Relaxed point defects in OsHf15O32 (P1)

Each is one defect in a periodic cell, named by the atoms that it adds and removes. Nearby atoms may have rearranged, and its site needn't be the most stable one. Unless it was free, the lattice is the bulk crystal's, which may come from another functional.

Os in place of one O atom (Hf30O63Os3, charge +3, atomic moments summing to 1 μB), loosely relaxed in r2SCAN:
96
Lattice="6.4237 7.9564 -0.0022 -0.0163 0.0104 10.3299 6.9675 -7.949 -0.019" pbc="T T T"
Hf 5.094 -3.753 0.183
Os 1.625 0.036 0.156
Os 8.286 0.337 0.2
Hf 4.892 4.443 0.193
Os 3.16 1.892 0.288
O 3.193 -3.186 0.908
O 9.91 -3.049 0.891
O 6.433 0.784 0.934
O 6.845 -7.147 1.001
O 10.182 0.183 1.21
O 7.105 -3.939 1.264
O 5.301 -1.892 1.288
O 3.504 0.19 1.328
O 8.5 2.144 1.294
O 6.715 4.081 1.272
O 5.06 6.187 1.343
O 4.573 2.71 1.499
O 4.888 -5.172 1.628
O 1.434 -1.316 1.583
O 8.105 -1.147 1.635
Hf 6.711 -5.722 2.422
Hf 3.31 -1.792 2.359
Hf 9.992 -1.663 2.361
Hf 6.578 2.25 2.357
Hf 6.82 -2.227 2.771
Hf 9.956 1.725 2.786
Hf 6.522 5.711 2.822
Hf 3.364 1.689 3.008
O 8.727 -2.825 3.456
O 11.875 1.134 3.48
O 5.254 1.154 3.502
O 8.445 5.113 3.484
O 8.355 -6.039 3.705
O 4.831 -2.11 3.806
O 11.518 -2.085 3.828
O 8.024 1.887 3.813
O 6.573 -4.087 3.9
O 9.756 -0.097 3.894
O 6.274 3.863 3.89
O 3.09 -0.132 3.963
O 10.182 3.131 4.23
O 6.982 -0.85 4.254
O 3.515 3.154 4.315
O 6.707 7.126 4.253
Hf 8.552 -4.189 4.935
Hf 11.73 -0.264 4.942
Hf 5.088 -0.307 4.96
Hf 8.271 3.712 4.952
Hf 5.062 -3.705 5.338
Hf 1.553 0.246 5.408
Hf 8.273 0.294 5.368
Hf 4.815 4.296 5.394
O 6.622 -7.079 6.033
O 3.152 -3.134 6.04
O 9.848 -3.068 6.044
O 6.355 0.875 6.057
O 7.058 -3.832 6.402
O 3.581 0.112 6.443
O 10.271 0.159 6.415
O 6.771 4.125 6.42
O 5.31 -1.871 6.451
O 1.796 2.094 6.519
O 8.509 2.128 6.493
O 5.043 6.113 6.502
O 4.914 -5.113 6.823
O 8.117 -1.087 6.817
O 4.628 2.863 6.85
O 1.433 -1.12 6.856
Hf 6.764 -5.661 7.482
Hf 3.362 -1.769 7.538
Hf 10.045 -1.647 7.504
Hf 6.555 2.269 7.522
Hf 3.398 1.635 7.839
Hf 6.831 -2.239 7.89
Hf 6.559 5.708 7.927
Hf 9.993 1.731 7.976
O 8.736 -2.751 8.586
O 5.26 1.12 8.641
O 8.448 5.097 8.623
O 11.968 1.22 8.693
O 6.632 -4.108 9.037
O 4.943 -2.154 8.959
O 11.571 -2.001 9.014
O 8.036 1.868 9.013
O 3.186 -0.346 9.09
O 9.801 -0.083 9.075
O 6.293 3.903 9.072
O 1.63 1.799 9.197
O 3.518 3.35 9.332
O 7.064 -0.838 9.43
O 10.185 3.165 9.384
O 6.676 7.198 9.392
Hf 8.507 -3.985 10.091
Hf 5.155 -0.359 10.075
Hf 11.75 -0.169 10.131
Hf 8.27 3.717 10.104

O in place of one Hf atom (Hf29O65Os2, charge -2), loosely relaxed in r2SCAN:
96
Lattice="6.4237 7.9564 -0.0022 -0.0163 0.0104 10.3299 6.9675 -7.949 -0.019" pbc="T T T"
Hf 5.13 -3.684 0.214
Os 8.291 0.331 0.222
Os 1.582 0.362 0.219
Hf 4.708 4.192 0.25
O 6.699 -7.088 0.824
O 6.444 0.902 0.849
O 3.165 -3.104 0.901
O 9.983 -3.022 0.904
O 3.508 0.164 1.188
O 10.177 0.154 1.187
O 5.28 -1.764 1.319
O 8.53 2.132 1.311
O 6.787 4.117 1.271
O 6.887 -3.805 1.362
O 1.816 1.892 1.403
O 5.116 6.244 1.372
O 4.871 -5.195 1.599
O 1.432 -1.035 1.699
O 8.099 -1.033 1.735
O 4.658 2.897 1.84
Hf 6.844 -5.615 2.303
Hf 3.333 -1.694 2.345
Hf 10.011 -1.736 2.318
Hf 6.563 2.291 2.394
Hf 6.807 -2.255 2.749
Hf 3.327 1.741 2.843
Hf 10.035 1.727 2.796
Hf 6.525 5.742 2.784
O 8.724 -2.865 3.441
O 5.269 1.05 3.409
O 11.965 1.128 3.403
O 8.467 5.127 3.453
O 8.322 -6.018 3.822
O 4.833 -2.091 3.824
O 11.539 -2.088 3.829
O 8.048 1.905 3.839
O 6.563 -4.1 3.937
O 3.09 -0.091 3.906
O 9.804 -0.053 3.938
O 6.32 3.883 3.924
O 7.004 -0.901 4.346
O 3.526 3.099 4.343
O 10.212 3.131 4.26
O 6.725 7.108 4.288
Hf 11.794 -0.206 4.938
Hf 8.531 -4.221 4.958
Hf 5.073 -0.269 4.956
Hf 8.295 3.74 4.952
Hf 5.091 -3.698 5.396
Hf 1.583 0.303 5.413
Hf 8.289 0.277 5.391
Hf 4.814 4.287 5.387
O 3.157 -3.066 6.044
O 9.857 -3.009 5.988
O 6.363 0.954 5.97
O 6.631 -7.028 6.052
O 7.031 -3.765 6.386
O 3.564 0.136 6.417
O 10.284 0.131 6.434
O 1.815 2.085 6.442
O 6.803 4.135 6.417
O 5.307 -1.844 6.517
O 8.528 2.129 6.518
O 5.066 6.113 6.512
O 4.896 -5.097 6.849
O 1.409 -1.093 6.889
O 8.12 -1.063 6.922
O 4.63 2.94 6.916
Hf 3.342 -1.663 7.538
Hf 10.081 -1.677 7.493
Hf 6.537 2.26 7.543
Hf 6.903 -5.563 7.642
Hf 6.785 -2.24 7.997
Hf 10.055 1.732 7.995
Hf 3.283 1.834 8.049
Hf 6.577 5.688 7.989
O 8.817 -4.345 8.11
O 5.308 0.955 8.476
O 8.768 -2.976 8.552
O 11.955 1.11 8.644
O 8.503 5.114 8.626
O 6.354 -4.035 8.951
O 11.583 -2.083 8.981
O 4.847 -1.998 9.023
O 1.301 1.474 8.993
O 8.048 1.824 9.027
O 9.771 -0.164 9.096
O 3.078 -0.121 9.122
O 6.367 3.866 9.06
O 10.18 3.134 9.439
O 7.09 -0.881 9.516
O 6.803 7.056 9.542
O 3.866 2.762 9.634
Hf 11.75 -0.291 10.117
Hf 5.054 -0.219 10.093
Hf 8.276 3.719 10.113

O in place of one Hf atom (Hf29O65Os2, charge -4), loosely relaxed in r2SCAN:
96
Lattice="6.4237 7.9564 -0.0022 -0.0163 0.0104 10.3299 6.9675 -7.949 -0.019" pbc="T T T"
Hf 5.092 -3.7 0.201
Os 1.584 0.326 0.176
Os 8.296 0.364 0.181
Hf 4.842 4.236 0.206
O 9.864 -3.1 0.849
O 6.454 0.878 0.841
O 6.7 -7.125 0.872
O 3.18 -3.118 0.875
O 3.507 0.146 1.142
O 7.051 -3.846 1.235
O 10.223 0.171 1.165
O 6.81 4.122 1.218
O 5.055 6.091 1.247
O 5.307 -1.825 1.291
O 1.814 2.122 1.306
O 8.554 2.159 1.302
O 4.908 -5.109 1.654
O 1.412 -1.115 1.678
O 8.101 -1.052 1.672
O 4.683 2.834 1.665
Hf 3.295 -1.688 2.317
Hf 10.037 -1.69 2.303
Hf 6.83 -5.693 2.379
Hf 6.577 2.324 2.409
Hf 6.83 -2.21 2.749
Hf 3.322 1.741 2.784
Hf 10.026 1.717 2.801
Hf 6.516 5.69 2.827
O 8.722 -2.815 3.348
O 5.281 1.071 3.402
O 11.935 1.12 3.425
O 8.523 5.194 3.489
O 11.57 -1.931 3.645
O 8.25 -6.163 3.792
O 4.851 -2.079 3.801
O 8.082 1.844 3.833
O 6.487 3.853 3.783
O 6.593 -4.07 3.875
O 3.116 -0.087 3.886
O 9.779 -0.103 3.877
O 3.391 3.122 4.087
O 10.212 3.139 4.239
O 7.015 -0.907 4.299
O 6.757 7.078 4.311
Hf 8.709 -4.165 4.889
Hf 11.772 -0.357 4.933
Hf 5.082 -0.266 4.927
Hf 8.247 3.743 4.931
Hf 5.101 -3.684 5.36
Hf 1.599 0.305 5.358
Hf 8.309 0.271 5.384
O 9.659 -2.864 5.943
O 6.65 -7.017 5.985
O 3.185 -3.063 6.012
O 6.409 0.831 6.016
O 7.028 -3.845 6.413
O 3.57 0.092 6.397
O 10.238 0.168 6.383
O 4.644 2.469 6.357
O 5.342 -1.859 6.479
O 8.523 2.12 6.46
O 1.853 2.154 6.484
O 6.963 4.147 6.501
O 12.039 -1.592 6.585
O 4.871 -5.088 6.834
O 1.42 -1.08 6.86
O 8.1 -1.015 6.944
Hf 10.083 -1.738 7.449
Hf 6.47 2.361 7.408
O 4.504 3.471 7.446
Hf 6.813 -5.675 7.468
Hf 3.323 -1.7 7.513
Hf 6.864 -2.237 7.941
Hf 3.357 1.778 7.943
Hf 6.515 5.669 7.858
Hf 9.993 1.703 7.957
O 8.762 -2.909 8.584
O 5.266 1.147 8.599
O 11.947 1.135 8.607
O 8.506 5.132 8.635
O 8.305 -6.095 8.957
O 11.549 -2.125 8.994
O 4.878 -2.049 8.981
O 3.1 -0.09 9.044
O 8.052 1.873 8.958
O 6.569 -4.086 9.065
O 9.799 -0.13 9.055
O 6.36 3.873 9.108
O 10.219 3.141 9.403
O 6.759 7.11 9.423
O 7.048 -0.864 9.479
O 3.471 3.019 9.6
Hf 8.554 -4.248 10.102
Hf 11.781 -0.297 10.053
Hf 5.079 -0.24 10.073
Hf 8.272 3.724 10.073

O in place of one Hf atom (Hf29O65Os2, charge -6), loosely relaxed in r2SCAN:
96
Lattice="6.4237 7.9564 -0.0022 -0.0163 0.0104 10.3299 6.9675 -7.949 -0.019" pbc="T T T"
Os 8.355 0.302 0.033
Os 1.59 0.341 0.223
Hf 5.121 -3.728 0.257
Hf 4.843 4.217 0.324
O 6.432 0.771 0.784
O 6.734 -7.129 0.905
O 10.007 -3.314 0.938
O 3.191 -3.152 0.905
O 8.192 -1.464 0.872
O 10.236 0.268 1.11
O 7.059 -3.888 1.242
O 3.512 0.138 1.189
O 8.546 2.052 1.19
O 5.288 6.055 1.205
O 1.862 2.122 1.332
O 6.862 3.977 1.317
O 5.329 -1.829 1.363
O 4.902 -5.142 1.692
O 1.442 -1.135 1.699
O 4.742 2.68 1.667
Hf 6.821 -5.656 2.399
Hf 3.305 -1.737 2.351
Hf 6.664 2.007 2.376
Hf 7.284 -1.894 2.518
Hf 10 1.518 2.769
Hf 3.342 1.723 2.79
Hf 6.513 5.675 2.802
O 7.769 0.071 2.886
O 5.241 0.967 3.439
O 11.985 1.038 3.379
O 8.685 -2.87 3.469
O 8.434 5.103 3.47
O 8.354 -6.06 3.832
O 4.534 -2.162 3.947
O 3.058 -0.075 3.893
O 8.142 2.064 3.85
O 6.317 3.773 3.92
O 6.542 -4.261 3.951
O 4.765 5.83 3.961
O 9.922 0.052 4.212
O 3.543 3.078 4.266
O 10.263 3.104 4.269
O 6.815 7.146 4.262
O 6.75 -1.278 4.523
Hf 8.548 -4.177 4.876
Hf 4.957 -0.388 4.945
Hf 11.804 -0.302 4.938
Hf 8.078 0.184 5.028
Hf 8.341 3.73 4.956
Hf 5.126 -3.693 5.295
Hf 4.855 4.264 5.322
Hf 1.592 0.303 5.404
O 6.292 0.874 5.943
O 9.899 -3.11 6.017
O 6.683 -7.046 6.054
O 3.166 -3.153 6.141
O 7.093 -3.815 6.414
O 3.545 0.095 6.429
O 8.527 1.997 6.431
O 6.836 4.065 6.443
O 1.846 2.124 6.549
O 5.121 6.021 6.536
O 5.266 -1.869 6.577
O 10.569 0.109 6.614
O 8.211 -1.093 6.722
O 4.648 2.846 6.846
O 4.931 -5.089 6.86
O 1.422 -1.145 6.857
Hf 10.107 -1.692 7.469
Hf 6.568 2.217 7.456
Hf 6.818 -5.659 7.571
Hf 3.335 -1.732 7.566
Hf 6.893 -2.205 7.892
Hf 10.057 1.673 7.924
Hf 3.322 1.755 7.998
Hf 6.561 5.691 8.025
O 8.769 -2.809 8.589
O 5.233 1.129 8.603
O 11.999 1.17 8.728
O 8.484 5.112 8.677
O 8.09 1.919 8.915
O 8.334 -6.053 9.048
O 6.575 -4.009 9.041
O 11.584 -2.083 8.993
O 9.83 -0.163 9.026
O 4.854 -2.068 9.052
O 3.085 -0.109 9.072
O 6.341 3.846 9.088
O 7.006 -0.643 9.161
O 10.236 3.141 9.418
O 3.555 3.152 9.38
O 6.809 7.136 9.433
Hf 5.059 -0.279 10.079
Hf 8.284 3.669 10.124
Hf 8.648 -4.107 10.176
Hf 11.731 -0.333 10.205

O in place of one Hf atom (Hf29O65Os2, charge -3, atomic moments summing to 1 μB), loosely relaxed in r2SCAN:
96
Lattice="6.4237 7.9564 -0.0022 -0.0163 0.0104 10.3299 6.9675 -7.949 -0.019" pbc="T T T"
Hf 5.134 -3.684 0.216
Os 1.584 0.331 0.216
Os 8.292 0.343 0.217
Hf 4.708 4.197 0.255
O 6.704 -7.111 0.839
O 3.167 -3.107 0.901
O 9.979 -3.022 0.902
O 6.434 0.906 0.859
O 3.508 0.157 1.195
O 10.187 0.159 1.191
O 5.277 -1.769 1.321
O 8.533 2.156 1.316
O 6.782 4.116 1.269
O 6.886 -3.807 1.364
O 1.819 1.918 1.405
O 5.113 6.237 1.373
O 4.877 -5.199 1.595
O 1.432 -1.058 1.727
O 8.093 -1.049 1.748
O 4.656 2.902 1.847
Hf 6.862 -5.624 2.294
Hf 3.327 -1.697 2.346
Hf 9.999 -1.734 2.312
Hf 6.559 2.286 2.391
Hf 6.813 -2.253 2.746
Hf 3.308 1.74 2.83
Hf 10.036 1.724 2.786
Hf 6.526 5.74 2.786
O 8.724 -2.873 3.443
O 5.266 1.048 3.409
O 11.969 1.125 3.405
O 8.47 5.115 3.459
O 8.316 -6.021 3.831
O 4.828 -2.09 3.829
O 11.536 -2.085 3.829
O 8.047 1.901 3.838
O 6.564 -4.104 3.939
O 3.088 -0.091 3.908
O 9.802 -0.051 3.936
O 6.319 3.88 3.927
O 3.523 3.098 4.341
O 10.214 3.125 4.26
O 6.723 7.101 4.296
O 7.001 -0.905 4.354
Hf 11.796 -0.205 4.938
Hf 8.53 -4.224 4.968
Hf 5.069 -0.266 4.955
Hf 8.295 3.734 4.955
Hf 5.095 -3.7 5.4
Hf 1.584 0.302 5.414
Hf 8.288 0.281 5.388
Hf 4.805 4.286 5.384
O 3.159 -3.071 6.046
O 9.857 -2.985 5.966
O 6.359 0.96 5.968
O 6.632 -7.034 6.059
O 7.027 -3.759 6.382
O 3.563 0.135 6.418
O 10.285 0.136 6.427
O 1.818 2.08 6.432
O 6.802 4.13 6.415
O 5.306 -1.842 6.521
O 8.53 2.128 6.512
O 5.067 6.112 6.514
O 4.899 -5.096 6.849
O 1.413 -1.104 6.88
O 8.115 -1.044 6.922
O 4.623 2.947 6.918
Hf 3.345 -1.66 7.541
Hf 10.078 -1.675 7.498
Hf 6.53 2.262 7.541
Hf 6.929 -5.56 7.659
Hf 6.796 -2.239 8.004
Hf 10.062 1.732 7.997
Hf 6.576 5.687 7.987
O 8.839 -4.319 8.061
Hf 3.258 1.849 8.068
O 8.773 -2.951 8.539
O 5.306 0.966 8.483
O 8.504 5.112 8.624
O 11.958 1.122 8.653
O 6.364 -4.033 8.959
O 11.579 -2.09 8.981
O 4.846 -2.005 9.025
O 1.293 1.47 8.976
O 8.053 1.839 9.012
O 9.785 -0.159 9.083
O 3.092 -0.125 9.116
O 6.366 3.867 9.061
O 10.183 3.138 9.438
O 7.074 -0.885 9.516
O 6.791 7.042 9.527
O 3.866 2.768 9.644
Hf 11.754 -0.291 10.113
Hf 5.059 -0.219 10.093
Hf 8.276 3.717 10.112

O in place of one Hf atom (Hf29O65Os2, charge -5, atomic moments summing to 1 μB), loosely relaxed in r2SCAN:
96
Lattice="6.4237 7.9564 -0.0022 -0.0163 0.0104 10.3299 6.9675 -7.949 -0.019" pbc="T T T"
Os 8.344 0.268 0.09
Hf 5.128 -3.713 0.241
Os 1.594 0.329 0.218
Hf 4.826 4.212 0.317
O 6.469 0.825 0.732
O 6.733 -7.129 0.909
O 9.97 -3.272 0.865
O 3.195 -3.158 0.904
O 8.23 -1.367 0.964
O 10.228 0.277 1.125
O 7.084 -3.852 1.223
O 3.516 0.141 1.191
O 8.554 2.032 1.202
O 5.281 6.048 1.203
O 5.341 -1.816 1.344
O 1.857 2.121 1.319
O 6.868 3.967 1.318
O 4.926 -5.127 1.678
O 1.442 -1.142 1.689
O 4.73 2.693 1.672
Hf 3.302 -1.732 2.343
Hf 6.838 -5.64 2.383
Hf 6.654 2.009 2.415
Hf 7.24 -1.954 2.625
Hf 10.047 1.581 2.793
Hf 3.329 1.726 2.796
Hf 6.517 5.667 2.791
O 7.61 0.052 2.929
O 5.208 0.982 3.44
O 12.002 1.082 3.402
O 8.744 -2.826 3.477
O 8.438 5.105 3.474
O 8.34 -6.036 3.828
O 8.181 2.057 3.84
O 6.57 -4.147 3.885
O 4.562 -2.139 3.923
O 3.045 -0.075 3.894
O 6.327 3.748 3.915
O 4.771 5.817 3.957
O 9.915 0.056 4.165
O 6.8 7.153 4.245
O 3.539 3.085 4.271
O 10.288 3.131 4.261
O 6.767 -1.345 4.596
Hf 8.564 -4.163 4.872
Hf 4.955 -0.377 4.949
Hf 11.793 -0.31 4.925
Hf 8.089 0.172 5.038
Hf 8.349 3.73 4.956
Hf 5.145 -3.66 5.292
Hf 4.863 4.261 5.322
Hf 1.581 0.296 5.393
O 6.309 0.886 5.913
O 6.669 -7.061 6.049
O 9.9 -3.108 6.028
O 3.178 -3.143 6.123
O 7.09 -3.826 6.401
O 3.546 0.093 6.424
O 6.836 4.073 6.436
O 8.528 2.015 6.451
O 1.843 2.122 6.535
O 5.114 6.028 6.531
O 5.261 -1.866 6.586
O 10.529 0.103 6.608
O 4.931 -5.084 6.849
O 8.197 -1.083 6.759
O 4.655 2.839 6.845
O 1.422 -1.146 6.853
Hf 10.097 -1.701 7.473
Hf 6.569 2.217 7.454
Hf 6.815 -5.681 7.554
Hf 3.332 -1.738 7.563
Hf 6.889 -2.222 7.892
Hf 10.063 1.691 7.911
Hf 3.33 1.73 7.976
Hf 6.556 5.693 8.017
O 8.764 -2.822 8.59
O 5.253 1.085 8.572
O 11.986 1.145 8.71
O 8.48 5.099 8.67
O 8.336 -6.087 9.021
O 6.583 -4.035 9.034
O 4.86 -2.077 9.048
O 11.574 -2.067 8.986
O 8.078 1.869 8.961
O 3.094 -0.124 9.074
O 9.793 -0.146 9.084
O 6.336 3.84 9.083
O 7.016 -0.708 9.241
O 3.564 3.109 9.38
O 10.23 3.131 9.417
O 6.809 7.134 9.435
Hf 8.643 -4.172 10.136
Hf 5.048 -0.289 10.078
Hf 8.28 3.672 10.127
Hf 11.743 -0.335 10.215

O in place of one Os atom (Hf30O65Os, charge -2), loosely relaxed in r2SCAN:
96
Lattice="6.4237 7.9564 -0.0022 -0.0163 0.0104 10.3299 6.9675 -7.949 -0.019" pbc="T T T"
Hf 5.106 -3.705 0.205
Os 8.263 0.35 0.207
Hf 4.826 4.251 0.241
O 6.677 -7.146 0.721
O 9.879 -3.063 0.828
O 3.171 -3.117 0.871
O 6.465 0.859 0.918
O 7.033 -3.842 1.224
O 10.163 0.153 1.184
O 5.334 -1.9 1.297
O 8.559 2.154 1.319
O 6.795 4.108 1.266
O 5.003 6.126 1.344
O 8.791 -5.646 1.388
O 3.787 0.137 1.363
O 4.955 -5.184 1.626
O 8.1 -1.107 1.688
O 4.658 2.854 1.696
O 1.431 -1.099 1.925
Hf 6.914 -5.683 2.322
Hf 3.276 -1.673 2.323
Hf 9.996 -1.729 2.338
Hf 6.561 2.272 2.406
Hf 3.291 1.653 2.688
Hf 6.808 -2.238 2.753
Hf 10.056 1.719 2.783
Hf 6.59 5.719 2.791
O 11.997 1.006 3.328
O 8.727 -2.876 3.42
O 5.288 1.141 3.502
O 8.502 4.995 3.456
O 8.301 -6.151 3.816
O 4.858 -2.105 3.829
O 11.496 -2.112 3.825
O 8.078 1.875 3.841
O 6.591 -4.142 3.866
O 3.113 -0.125 3.928
O 9.798 -0.096 3.882
O 6.314 3.83 3.947
O 3.496 3.088 4.235
O 7.012 -0.875 4.28
O 10.262 3.064 4.291
O 6.725 6.981 4.409
Hf 8.56 -4.292 4.905
Hf 5.07 -0.267 4.927
Hf 11.781 -0.284 4.914
Hf 8.309 3.714 4.963
Hf 4.784 4.221 5.341
Hf 5.09 -3.677 5.377
Hf 1.621 0.266 5.372
Hf 8.295 0.28 5.365
O 6.618 -7.047 5.99
O 3.162 -3.06 6.024
O 9.829 -3.118 6.004
O 6.379 0.87 6.063
O 7.059 -3.853 6.387
O 3.585 0.12 6.386
O 10.271 0.111 6.392
O 1.852 2.085 6.399
O 6.807 4.139 6.447
O 5.336 -1.857 6.515
O 8.533 2.112 6.505
O 5.03 6.058 6.489
O 8.114 -1.117 6.832
O 4.874 -5.056 6.872
O 4.63 2.862 6.854
O 1.4 -1.029 6.968
Hf 6.826 -5.677 7.488
Hf 10.011 -1.737 7.477
Hf 6.527 2.258 7.54
Hf 3.37 -1.653 7.584
Hf 6.567 5.673 7.912
Hf 6.837 -2.235 7.991
Hf 3.306 1.705 8.015
Hf 10.022 1.73 7.968
O 8.743 -2.832 8.611
O 11.941 1.08 8.595
O 8.471 5.109 8.615
O 5.31 1.205 8.714
O 8.384 -5.82 8.776
O 4.879 -2.097 9.018
O 11.554 -2.076 8.959
O 3.251 -0.113 8.978
O 9.74 -0.14 9.037
O 8.053 1.864 9.013
O 6.552 -4.071 9.056
O 6.323 3.894 9.084
O 10.201 3.121 9.424
O 7.035 -0.824 9.461
O 3.561 3.136 9.464
O 6.598 7.034 9.645
Hf 8.563 -4.282 10.099
Hf 5.021 -0.258 10.138
Hf 11.584 -0.313 10.058
Hf 8.284 3.724 10.115
O 0.808 0.237 10.243

O in place of one Os atom (Hf30O65Os, charge -4), loosely relaxed in r2SCAN:
96
Lattice="6.4237 7.9564 -0.0022 -0.0163 0.0104 10.3299 6.9675 -7.949 -0.019" pbc="T T T"
Hf 5.1 -3.704 0.227
Os 8.3 0.328 0.197
Hf 4.824 4.225 0.197
O 7.558 -6.55 0.71
O 9.889 -3.002 0.731
O 3.159 -3.063 0.805
O 6.146 -7.003 0.896
O 6.486 0.852 0.892
O 7.002 -3.805 1.227
O 10.176 0.137 1.184
O 6.839 4.099 1.236
O 5.323 -1.864 1.297
O 3.79 0.181 1.335
O 8.575 2.144 1.305
O 5.047 6.08 1.303
O 9.033 -5.226 1.638
O 8.103 -1.103 1.691
O 4.729 2.87 1.709
O 4.86 -4.967 1.813
O 1.425 -1.102 1.829
Hf 10.01 -1.743 2.28
Hf 3.266 -1.643 2.282
Hf 6.868 -5.662 2.352
Hf 6.597 2.268 2.372
Hf 6.818 -2.251 2.75
Hf 3.348 1.687 2.712
Hf 6.602 5.719 2.74
Hf 10.053 1.711 2.79
O 8.754 -2.862 3.413
O 11.957 1.082 3.446
O 8.52 5.009 3.433
O 5.336 1.125 3.497
O 8.29 -6.175 3.827
O 4.862 -2.105 3.814
O 11.517 -2.123 3.791
O 8.092 1.861 3.832
O 6.618 -4.094 3.904
O 3.128 -0.139 3.906
O 9.799 -0.128 3.894
O 6.336 3.838 3.896
O 7.028 -0.896 4.289
O 10.247 3.044 4.334
O 3.541 3.066 4.274
O 6.724 6.999 4.338
Hf 8.583 -4.302 4.881
Hf 5.09 -0.286 4.915
Hf 11.776 -0.309 4.916
Hf 8.323 3.709 4.946
Hf 1.626 0.248 5.346
Hf 4.832 4.219 5.346
Hf 5.101 -3.695 5.372
Hf 8.316 0.252 5.375
O 6.641 -7.098 6.012
O 3.183 -3.071 5.996
O 9.848 -3.132 5.987
O 6.393 0.858 6.049
O 7.081 -3.882 6.397
O 3.611 0.118 6.364
O 10.271 0.079 6.399
O 1.879 2.068 6.374
O 6.808 4.057 6.376
O 5.346 -1.881 6.512
O 8.558 2.083 6.499
O 5.052 6.047 6.469
O 8.1 -1.143 6.847
O 4.884 -5.062 6.873
O 1.455 -1.109 6.861
O 4.639 2.862 6.87
Hf 6.85 -5.711 7.489
Hf 10.003 -1.789 7.501
Hf 6.56 2.252 7.52
Hf 3.375 -1.679 7.56
Hf 6.849 -2.294 8.009
Hf 3.323 1.671 7.998
Hf 10.047 1.695 7.982
Hf 6.573 5.7 7.954
O 11.948 1.074 8.543
O 8.725 -2.922 8.6
O 8.514 5.035 8.557
O 8.41 -5.903 8.74
O 5.344 1.179 8.685
O 11.455 -2.251 8.905
O 3.287 -0.151 8.947
O 4.901 -2.128 9.018
O 9.787 -0.18 9.034
O 8.081 1.836 8.997
O 6.548 -4.141 9.077
O 6.347 3.854 9.064
O 6.582 6.996 9.37
O 7.058 -0.861 9.465
O 3.558 3.029 9.516
O 10.228 3.072 9.465
Hf 11.767 -0.393 9.974
Hf 5.037 -0.262 10.121
Hf 8.299 3.715 10.094
Hf 8.549 -4.403 10.15
